Relaxed structures: Pm-3m MgPd(110) on F-43m CdTe(110)

2 cells of MgPd(110) on 1 of CdTe(110), with [1-10] along [1-10]; the film is strained by +3.9% and +3.9% in the plane and −3.0% along its normal. The learned potential PET-MAD placed the film on the substrate, for up to three pairs of terminations. DFT then relaxed up to 6 Å on each side of the interface, with the rest of the substrate held and the rest of the film rigid, and the same atoms of each slab alone.

The interface (10 Cd, 12 Mg, 12 Pd and 10 Te atoms), relaxed in r2SCAN+rVV10:
44
Lattice="4.6152 0 0 0 6.5269 0 0 0 48" pbc="T T F"
Te 4.613 5.041 6.972
Cd 2.304 3.733 7.778
Cd 4.614 6.459 9.392
Te 2.305 1.579 9.52
Cd 2.308 3.264 11.782
Te 0 4.895 11.782
Cd 0 0 14.09
Te 2.308 1.632 14.09
Cd 2.308 3.264 16.397
Te 0 4.895 16.397
Cd 0 0 18.705
Te 2.308 1.632 18.705
Cd 2.308 3.264 21.013
Te 0 4.895 21.013
Cd 0 0 23.32
Te 2.308 1.632 23.32
Cd 2.278 3.303 25.577
Te 4.595 4.914 25.63
Te 2.333 1.644 27.888
Cd 0.158 6.171 28.135
Mg 2.806 3.276 30.154
Pd 0.487 1.507 30.274
Mg 2.758 6.405 30.294
Pd 0.464 4.856 30.461
Pd 2.859 1.594 32.379
Mg 0.526 3.129 32.437
Pd 2.8 4.771 32.451
Mg 0.517 6.496 32.466
Pd 0.554 1.56 34.618
Mg 2.843 3.174 34.594
Pd 0.523 4.81 34.588
Mg 2.841 6.46 34.566
Pd 2.851 1.556 36.742
Mg 0.543 3.188 36.742
Pd 2.851 4.82 36.742
Mg 0.543 6.451 36.742
Pd 0.538 1.556 38.897
Mg 2.85 3.188 38.861
Pd 0.538 4.819 38.897
Mg 2.85 6.452 38.861
Pd 2.843 1.557 40.888
Pd 2.843 4.821 40.888
Mg 0.539 3.189 41.087
Mg 0.539 6.453 41.087

The strained slab of Pm-3m MgPd(110) alone (12 Mg and 12 Pd atoms), relaxed in r2SCAN+rVV10:
24
Lattice="4.6152 0 0 0 6.5269 0 0 0 24" pbc="T T F"
Mg 2.852 3.187 6.527
Mg 2.852 6.45 6.527
Pd 0.543 1.555 6.766
Pd 0.543 4.818 6.766
Pd 2.852 1.554 8.738
Pd 2.852 4.818 8.738
Mg 0.545 3.186 8.801
Mg 0.545 6.45 8.801
Pd 0.545 1.554 10.935
Mg 2.853 3.186 10.909
Pd 0.545 4.818 10.935
Mg 2.853 6.45 10.909
Pd 2.853 1.554 13.069
Mg 0.545 3.186 13.069
Pd 2.853 4.818 13.069
Mg 0.545 6.45 13.069
Pd 0.54 1.554 15.225
Mg 2.852 3.187 15.189
Pd 0.54 4.817 15.225
Mg 2.852 6.45 15.189
Pd 2.845 1.556 17.216
Pd 2.845 4.819 17.216
Mg 0.541 3.188 17.415
Mg 0.541 6.451 17.415
